Relaxed surfaces of Sc5S2Se6 (P21)

Miller indices refer to the conventional cell with roughly a = 10.7 Å, b = 10.8 Å, c = 11.9 Å, beta = 116.5°. A slab's termination, or an adsorbate's site, needn't be the most stable one. Unless it was free, the lattice is the bulk crystal's, which may come from another functional.

A (001) slab (8 S, 20 Sc and 24 Se atoms), relaxed in r2SCAN+rVV10:
52
Lattice="10.7671 0 0 0 10.7682 0 0 0 23.186" pbc="T T F"
S 0.039 2.689 6.313
Se 4.066 6.644 7.106
Se 9.27 6.643 7.427
Se 3.962 1.371 7.516
Se 6.683 4.015 7.522
Se 6.529 9.374 7.541
S 1.45 9.578 7.597
Se 1.23 4.025 7.725
Sc 4.056 4.082 7.741
Sc 6.638 6.786 7.696
Sc 3.942 9.244 7.731
Sc 9.292 4.153 7.816
Sc 1.422 1.24 7.876
Sc 9.453 6.813 10.112
Sc 1.185 9.338 10.116
Se 9.378 9.419 10.112
Se 3.993 4.054 10.247
S 1.399 1.187 10.323
Sc 4.039 1.407 10.339
Se 6.634 1.372 10.318
Sc 6.641 3.943 10.329
S 9.208 4.141 10.261
Se 1.279 6.739 10.251
Se 6.68 6.756 10.298
Se 4 9.419 10.307
Sc 6.797 9.547 10.255
Sc 9.422 3.957 12.847
S 3.824 1.223 12.925
Se 9.377 1.31 12.939
Sc 1.257 1.42 12.857
Se 1.25 3.991 12.868
S 6.783 4.176 12.863
Sc 1.414 6.585 12.931
Se 9.384 6.713 12.879
Se 1.296 9.376 12.888
Se 6.663 9.392 12.936
Se 3.995 6.713 13.074
Sc 6.568 6.794 13.07
Sc 4.07 9.319 13.074
Sc 6.805 4.123 15.31
Sc 3.908 1.211 15.37
Sc 9.439 1.281 15.445
Se 6.613 1.339 15.461
Sc 9.326 6.888 15.455
Sc 1.254 9.345 15.49
S 6.833 6.554 15.589
Se 1.146 6.758 15.645
Se 1.299 1.348 15.664
Se 9.346 3.992 15.67
Se 3.886 9.489 15.759
Se 9.45 9.488 16.08
S 5.423 2.674 16.873

A (010) slab (8 S, 20 Sc and 24 Se atoms), relaxed in r2SCAN+rVV10 with the first 26 atoms held:
52
Lattice="10.7682 0 0 -5.4047 10.6079 0 0 0 23.2308" pbc="T T F"
Sc 1.259 1.406 10.209
Sc -1.387 3.83 10.241
Sc 1.373 6.526 10.247
Se -4.049 9.288 10.249
Se 4.004 1.393 10.287
Se 6.726 3.976 10.294
Se -1.392 6.607 10.289
Se 4.012 6.58 10.255
Se 1.336 9.238 10.265
Sc -1.362 9.336 10.265
S 9.526 1.369 10.397
S 1.199 3.989 10.38
Sc 6.627 6.611 10.378
S 1.217 6.626 12.834
Sc 9.448 1.161 12.889
Se 6.734 1.282 12.973
Se 1.368 1.353 12.966
Sc 4.038 1.417 12.961
Se -1.356 3.954 13.011
Se 4.035 4.04 12.992
Sc 1.406 4.061 12.956
Se 6.752 6.672 12.988
Sc 1.45 9.181 12.969
Se -1.306 9.321 12.95
Sc -1.358 6.669 13.056
S 3.934 9.296 13.082
Se 4.264 8.834 7.024
Se 6.648 1.184 7.137
S 4.163 3.858 7.148
Se -2.029 4.957 7.243
Se 6.898 6.496 7.527
Se -1.295 9.318 7.522
S 1.475 1.227 7.648
Se 1.362 6.64 7.57
Sc 3.985 1.394 7.696
Sc 3.908 6.297 7.726
Sc 1.643 9.249 7.724
Sc -3.985 9.395 7.685
Sc 6.535 3.674 7.761
Sc 6.692 1.219 15.534
Sc 3.98 3.9 15.528
Sc 6.746 6.312 15.451
Sc 3.884 9.202 15.489
Sc -1.219 3.963 15.595
Se 4.091 1.343 15.668
Se 9.428 1.264 15.731
Se 1.367 4.116 15.672
Se -1.477 6.557 15.731
Se 1.364 9.21 15.711
S 4.144 6.62 15.925
Se 6.755 3.837 16.25
S 5.492 7.838 17.021

A (100) slab (16 S, 40 Sc and 48 Se atoms, net moment 0.2 μB), relaxed in r2SCAN+rVV10:
104
Lattice="10.7671 0 0 0 11.8867 0 0 0 33.1407" pbc="T T F"
Se 6.378 3.93 7.228
Se 9.276 9.133 7.387
S 1.522 4.325 7.555
S 4.304 9.967 7.666
Sc 3.985 4.365 7.789
Sc 6.719 10 7.903
Se 9.378 6.887 8.211
S 1.702 0.727 8.304
Se 6.736 0.508 8.696
Sc 3.965 0.327 8.823
Sc 1.28 6.377 8.884
S 3.856 6.541 8.884
Sc 1.278 2.704 9.6
Sc 6.839 3.121 9.641
Se 9.431 2.949 9.813
Se 4.059 2.905 9.934
Se 1.33 8.853 9.927
Sc 3.997 8.854 9.935
Se 6.725 8.788 10.123
Sc 9.441 8.836 10.077
Se 6.723 5.305 11.117
Se 1.343 5.252 11.197
Sc 4.134 5.33 11.248
Se 4.032 11.229 11.211
Se 9.418 11.21 11.157
Sc 6.74 11.263 11.228
Se 1.344 1.776 12.162
Sc 9.516 1.776 12.21
Se 6.758 1.81 12.26
Sc 1.347 7.715 12.433
Se 4.021 7.73 12.376
Se 9.432 7.685 12.405
Se 4.064 4.109 13.546
Sc 1.457 3.964 13.646
Se 9.481 4.125 13.557
Sc 6.711 4.252 13.566
Se 1.358 10.088 13.647
Se 6.723 10.086 13.608
Sc 4.026 10.12 13.675
Sc 9.437 10.1 13.723
S 9.289 0.61 14.566
Se 4.065 0.574 14.826
Sc 6.709 0.616 14.832
Se 1.32 6.439 14.768
S 6.857 6.372 14.831
Sc 9.348 6.585 14.879
S 6.851 2.95 15.802
Se 1.338 2.75 15.948
S 9.533 8.856 15.871
Sc 9.436 2.765 15.953
Se 4.035 8.852 15.978
Sc 1.274 8.841 16.096
Sc 6.658 5.215 17.045
Se 9.419 5.203 17.162
Sc 4.052 11.291 17.187
Se 6.722 11.306 17.193
S 4.149 5.2 17.27
S 1.467 11.106 17.339
Sc 1.326 1.553 18.308
Se 9.448 1.595 18.315
Sc 3.965 7.47 18.262
S 1.474 7.683 18.31
Se 6.703 7.616 18.373
S 3.906 1.559 18.575
Sc 4.053 3.956 19.417
Sc 9.41 3.936 19.465
Se 1.339 3.969 19.532
Se 6.742 3.968 19.494
Sc 6.841 10.092 19.494
Sc 1.328 9.804 19.575
Se 4.098 9.931 19.584
Se 9.447 9.947 19.594
Sc 6.731 6.341 20.707
Se 4.049 6.371 20.736
Se 9.405 6.326 20.765
Se 1.374 0.359 20.881
Sc 4.133 0.393 20.931
Se 6.727 0.393 20.978
Sc 1.356 2.793 21.912
Se 9.415 2.826 21.93
Sc 9.517 8.726 21.893
Se 6.726 8.804 21.944
Se 4.034 2.846 21.984
Se 1.34 8.75 22.023
Se 1.341 5.268 23.017
Sc 4.057 5.22 23.064
Se 6.714 5.203 23.213
Sc 9.381 5.201 23.206
Se 9.442 11.151 23.207
Se 4.048 11.107 23.328
Sc 1.455 10.935 23.5
Sc 6.662 11.352 23.541
Sc 9.349 1.842 24.318
S 9.24 7.515 24.257
Sc 6.663 7.679 24.257
Se 1.352 1.661 24.445
S 7.086 1.442 24.837
Se 3.995 7.169 24.93
Sc 1.336 4.056 25.238
Sc 9.369 9.69 25.352
S 9.687 4.089 25.475
S 6.906 9.73 25.586
Se 3.893 4.923 25.754
Se 0.994 10.126 25.913

A (20-1) slab (16 S, 40 Sc and 48 Se atoms, net moment 2.1 μB), relaxed in r2SCAN+rVV10 with the first 52 atoms held:
104
Lattice="10.7671 0 0 0 21.2158 0 0 0 23.2555" pbc="T T F"
S 9.535 1.33 10.196
Sc 4.026 4.079 10.214
Sc 1.316 6.545 10.242
Sc 4.039 9.199 10.16
Se 6.742 14.627 10.248
Se 4.057 17.298 10.247
Sc 6.694 17.404 10.249
Se 4.036 1.372 10.258
Se 6.708 4.046 10.268
Se 9.445 6.586 10.286
Se 6.739 9.233 10.251
Sc 9.413 9.209 10.284
Se 1.334 9.256 10.274
Se 4.042 11.908 10.275
Sc 6.717 11.898 10.284
Se 9.403 11.913 10.34
Se 1.363 14.602 10.278
Sc 9.509 14.565 10.283
Se 9.463 17.28 10.28
Se 1.319 19.914 10.275
Sc 9.342 20.073 10.31
Sc 1.278 1.425 10.366
S 1.45 4.007 10.421
S 3.903 6.645 10.398
Sc 1.447 17.237 10.372
S 6.85 19.866 10.388
S 6.833 17.25 12.834
Sc 3.958 1.184 12.945
S 1.466 1.392 12.867
Sc 6.83 4.02 12.883
Se 4.019 9.345 12.916
S 9.286 14.613 12.858
Sc 6.662 19.833 12.89
Se 6.702 1.344 12.98
Sc 1.31 3.854 13.007
Se 4.08 3.978 12.976
Se 9.441 3.959 13.008
Se 1.358 6.631 13.007
Sc 4.125 6.693 12.973
Se 6.746 6.656 12.978
Se 9.426 9.35 12.98
Sc 1.334 9.359 12.971
Se 1.356 12.025 13.005
Sc 4.03 12.048 12.971
Se 6.718 12.001 12.981
Se 4.061 14.672 12.97
Sc 6.7 14.713 13.014
Se 1.324 17.212 12.988
Sc 9.409 17.178 13.042
Se 9.419 19.886 12.998
Sc 9.422 12.059 13.096
S 4.151 19.928 13.06
Se 3.866 19.914 7.022
Se 4.15 14.641 7.118
Se 6.7 1.431 7.249
S 9.147 3.953 7.237
S 6.767 6.65 7.226
S 1.631 12.16 7.196
Se 0.67 7.467 7.288
Se 6.748 11.884 7.507
Se 1.344 1.387 7.58
Se 4.014 3.941 7.558
Se 9.72 9.135 7.557
S 4.2 9.376 7.646
Se 9.434 14.571 7.56
Se 1.412 17.222 7.56
Se 6.751 17.222 7.564
Se 9.453 20.051 7.566
Sc 4.123 1.283 7.702
Sc 6.644 4.035 7.677
Sc 6.621 9.072 7.665
Sc 3.951 11.924 7.671
Sc 1.424 14.485 7.719
Sc 6.757 14.63 7.656
Sc 4.097 17.351 7.7
Sc 1.298 19.94 7.683
Sc 9.342 1.47 7.799
Sc 9.154 6.338 7.754
Sc 6.808 6.773 15.537
Sc 3.77 14.92 15.502
Sc 3.958 19.788 15.456
Sc 6.682 1.317 15.573
Sc 9.481 3.907 15.555
Sc 1.374 6.628 15.6
Sc 9.334 9.333 15.585
S 9.583 11.881 15.609
Sc 1.238 12.186 15.59
Sc 1.26 17.223 15.578
Sc 9.506 19.974 15.554
Se 4.069 1.206 15.689
Se 1.367 4.035 15.691
Se 6.796 4.035 15.696
Se 4.05 6.687 15.696
Se 1.364 9.374 15.748
Se 4.337 12.123 15.698
Se 9.397 17.317 15.697
Se 6.728 19.87 15.676
Se 6.054 13.79 15.968
S 1.384 14.607 16.03
S 3.764 17.305 16.019
Se 1.316 19.826 16.007
Se 9.534 6.617 16.137
S 7.014 9.098 16.06
Se 9.25 1.344 16.233
